Relaxed structures: SrCu2O4

In SrCu2O4, one Cu atom in 8 was replaced by Ni or Pt. All runs used one cell of 28 atoms, in which the atoms and the lattice relaxed.

Ni substituting for Cu in SrCu2O4 (I41/a), 1 in 8, spin-polarized, relaxed in HSE06:
28
Lattice="-0.0118 5.9669 0.0094 5.9691 -0.0118 -0.0216 0.0347 -0.0152 -9.4096" pbc="T T T"
O 4.553 2.117 -8.975
O 1.463 3.807 -8.965
Cu 3.012 1.472 -8.242
Cu 3.006 4.456 -8.237
O 1.471 0.828 -7.509
O 4.549 5.104 -7.509
Sr 0.029 2.964 -7.047
O 3.859 1.523 -6.621
O 2.163 4.404 -6.618
Cu 1.512 5.948 -5.881
Cu 4.498 5.945 -5.893
O 5.13 4.396 -5.162
O 0.886 1.516 -5.149
Sr 2.996 2.971 -4.716
O 4.489 0.815 -4.272
O 1.557 5.089 -4.265
Ni 0.01 1.486 -3.526
Cu 0.004 4.469 -3.522
O 1.5 2.145 -2.802
O 4.42 3.838 -2.8
Sr 2.982 5.956 -2.348
O 5.104 1.444 -1.925
O 0.848 4.531 -1.903
Cu 1.479 2.982 -1.171
Cu 4.466 2.979 -1.184
O 2.13 1.437 -0.453
O 3.815 4.523 -0.446
Sr 5.961 -0.004 -0.027

Ni substituting for Cu in SrCu2O4 (I41/a), 1 in 8, spin-polarized, relaxed in PBEsol:
28
Lattice="-0.0288 5.9203 0.0096 5.9322 -0.0288 -0.0297 0.0472 -0.0154 -9.447" pbc="T T T"
O 4.552 2.073 -9.021
O 1.431 3.783 -9.002
Cu 3 1.452 -8.279
Cu 2.986 4.412 -8.274
O 1.448 0.831 -7.536
O 4.54 5.041 -7.546
Sr 0.031 2.941 -7.073
O 3.851 1.526 -6.651
O 2.142 4.341 -6.645
Cu 4.495 -0.029 -5.935
Cu 1.495 5.891 -5.903
O 0.881 1.511 -5.16
O 5.081 4.332 -5.191
Sr 2.98 2.939 -4.743
O 4.457 0.813 -4.295
O 1.567 5.015 -4.286
Ni 0.01 1.474 -3.54
Cu -0.004 4.434 -3.535
O 1.496 2.107 -2.815
O 4.357 3.825 -2.815
Sr 2.973 -0.019 -2.368
O 5.072 1.408 -1.95
O 0.843 4.508 -1.91
Cu 1.458 2.949 -1.175
Cu 4.429 2.949 -1.197
O 2.102 1.393 -0.459
O 3.783 4.498 -0.455
Sr 5.922 -0.021 -0.037

Ni substituting for Cu in SrCu2O4 (I41/a), 1 in 8, spin-polarized, relaxed in r2SCAN:
28
Lattice="-0.0194 5.9474 0.0098 5.9555 -0.0194 -0.0267 0.0425 -0.0158 -9.4691" pbc="T T T"
O 4.559 2.099 -9.04
O 1.449 3.796 -9.024
Cu 3.01 1.463 -8.296
Cu 3 4.437 -8.291
O 1.461 0.828 -7.553
O 4.552 5.078 -7.559
Sr 0.032 2.955 -7.091
O 3.858 1.527 -6.668
O 2.158 4.374 -6.663
Cu 1.507 5.922 -5.918
Cu 4.488 5.922 -5.936
O 0.885 1.514 -5.175
O 5.112 4.366 -5.196
Sr 2.993 2.955 -4.75
O 4.477 0.813 -4.303
O 1.566 5.056 -4.296
Ni 0.011 1.481 -3.548
Cu 0.001 4.455 -3.544
O 1.5 2.129 -2.82
O 4.392 3.834 -2.818
Sr 2.985 -0.013 -2.374
O 5.093 1.428 -1.949
O 0.846 4.524 -1.917
Cu 1.47 2.968 -1.178
Cu 4.451 2.967 -1.196
O 2.119 1.415 -0.456
O 3.8 4.516 -0.45
Sr 5.946 -0.012 -0.033

Ni substituting for Cu in SrCu2O4 (I41/a), 1 in 8, spin-polarized, relaxed in r2SCAN+rVV10:
28
Lattice="-0.0192 5.9108 0.0095 5.9191 -0.0192 -0.0263 0.0417 -0.0153 -9.4609" pbc="T T T"
O 4.537 2.092 -9.029
O 1.433 3.768 -9.014
Cu 2.991 1.455 -8.289
Cu 2.982 4.41 -8.284
O 4.53 5.052 -7.555
O 1.445 0.818 -7.549
Sr 0.031 2.937 -7.084
O 3.829 1.525 -6.659
O 2.15 4.34 -6.655
Cu 4.479 -0.024 -5.94
Cu 1.497 5.885 -5.913
O 0.873 1.511 -5.173
O 5.085 4.333 -5.194
Sr 2.975 2.935 -4.744
O 4.443 0.805 -4.296
O 1.563 5.029 -4.29
Ni 0.011 1.472 -3.545
Cu 0.001 4.427 -3.541
O 1.498 2.12 -2.821
O 4.358 3.806 -2.818
Sr 2.966 -0.01 -2.373
O 5.068 1.414 -1.944
O 0.837 4.502 -1.914
Cu 1.462 2.949 -1.177
Cu 4.424 2.95 -1.195
O 2.112 1.4 -0.458
O 3.771 4.495 -0.453
Sr 5.91 -0.012 -0.033

Pt substituting for Cu in SrCu2O4 (I41/a), 1 in 8, spin-polarized, relaxed in HSE06:
28
Lattice="-0.0716 5.9744 0.0558 6.0211 -0.0716 -0.0459 0.0736 -0.0892 -9.5071" pbc="T T T"
O 4.595 2.043 -9.051
O 1.464 3.75 -9.029
Cu 3.057 1.38 -8.328
Cu 3.021 4.367 -8.3
O 1.52 0.717 -7.604
O 4.578 4.984 -7.571
Sr 0.041 2.9 -7.101
O 3.914 1.407 -6.715
O 2.189 4.303 -6.674
Cu 4.483 5.822 -5.956
Cu 1.522 5.84 -5.93
O 0.974 1.419 -5.27
O 5.16 4.3 -5.207
Sr 3.051 2.92 -4.771
O 4.443 0.709 -4.389
O 1.564 4.958 -4.31
Pt 0.01 1.46 -3.551
Cu -0.026 4.447 -3.523
O 1.598 2.14 -2.759
O 4.405 3.866 -2.783
Sr 2.918 5.903 -2.322
O 5.066 1.43 -1.878
O 0.809 4.523 -1.886
Cu 4.447 2.983 -1.163
Cu 1.486 3.001 -1.136
O 2.127 1.441 -0.434
O 3.78 4.52 -0.418
Sr 5.999 -0.052 -0.047

Pt substituting for Cu in SrCu2O4 (I41/a), 1 in 8, spin-polarized, relaxed in PBEsol:
28
Lattice="-0.0804 5.9177 0.0544 5.9809 -0.0804 -0.0224 0.0357 -0.0863 -9.5533" pbc="T T T"
Sr 6.003 -0.15 -9.57
O 4.556 2 -9.081
O 1.394 3.735 -9.071
Cu 3.002 1.364 -8.357
Cu 2.961 4.323 -8.33
O 1.447 0.728 -7.632
O 4.529 4.91 -7.588
Sr 0 2.877 -7.143
O 3.852 1.411 -6.73
O 2.123 4.241 -6.696
Cu 1.472 5.786 -5.954
Cu 4.409 5.76 -5.965
O 0.921 1.431 -5.28
O 5.098 4.237 -5.213
Sr 3.003 2.888 -4.782
O 4.359 0.731 -4.399
O 1.552 4.909 -4.323
Pt -0.007 1.447 -3.569
Cu -0.047 4.406 -3.542
O 1.609 2.083 -2.761
O 4.335 3.823 -2.782
Sr 2.884 5.843 -2.324
O 5.046 1.382 -1.88
O 0.789 4.494 -1.892
Cu 4.415 2.945 -1.151
Cu 1.478 2.971 -1.141
O 2.115 1.403 -0.43
O 3.764 4.491 -0.41

Pt substituting for Cu in SrCu2O4 (I41/a), 1 in 8, spin-polarized, relaxed in r2SCAN:
28
Lattice="-0.0806 5.9468 0.056 6.0088 -0.0806 -0.0333 0.0531 -0.0887 -9.5734" pbc="T T T"
Sr 6.045 -0.152 -9.604
O 4.58 2.018 -9.109
O 1.425 3.741 -9.092
Cu 3.031 1.369 -8.379
Cu 2.99 4.342 -8.351
O 1.481 0.72 -7.65
O 4.556 4.943 -7.611
Sr 0.017 2.889 -7.155
O 3.882 1.407 -6.754
O 2.156 4.268 -6.717
Cu 1.494 5.81 -5.969
Cu 4.446 5.788 -5.987
O 0.944 1.425 -5.298
O 5.136 4.265 -5.23
Sr 3.028 2.9 -4.799
O 4.402 0.717 -4.415
O 1.559 4.933 -4.337
Pt 0 1.453 -3.576
Cu -0.041 4.427 -3.548
O 1.606 2.109 -2.771
O 4.369 3.84 -2.792
Sr 2.9 5.873 -2.33
O 5.065 1.401 -1.887
O 0.792 4.508 -1.899
Cu 4.434 2.963 -1.16
Cu 1.482 2.985 -1.142
O 2.126 1.42 -0.431
O 3.771 4.505 -0.413

Pt substituting for Cu in SrCu2O4 (I41/a), 1 in 8, spin-polarized, relaxed in r2SCAN+rVV10:
28
Lattice="-0.0842 5.905 0.0575 5.974 -0.0842 -0.0329 0.0522 -0.0907 -9.5631" pbc="T T T"
Sr 6.009 -0.157 -9.594
O 4.559 2.002 -9.096
O 1.406 3.708 -9.079
Cu 3.012 1.355 -8.37
Cu 2.969 4.307 -8.341
O 1.464 0.707 -7.643
O 4.533 4.907 -7.603
Sr 0.014 2.866 -7.146
O 3.851 1.399 -6.742
O 2.148 4.227 -6.705
Cu 4.415 5.741 -5.979
Cu 1.481 5.764 -5.961
O 0.932 1.416 -5.294
O 5.112 4.223 -5.227
Sr 3.011 2.872 -4.791
O 4.366 0.7 -4.407
O 1.554 4.897 -4.328
Pt -0.001 1.442 -3.572
Cu -0.044 4.395 -3.543
O 1.605 2.101 -2.769
O 4.333 3.808 -2.791
Sr 2.876 5.833 -2.328
O 5.039 1.385 -1.882
O 0.775 4.482 -1.892
Cu 4.405 2.941 -1.158
Cu 1.471 2.964 -1.14
O 2.12 1.402 -0.434
O 3.739 4.478 -0.414
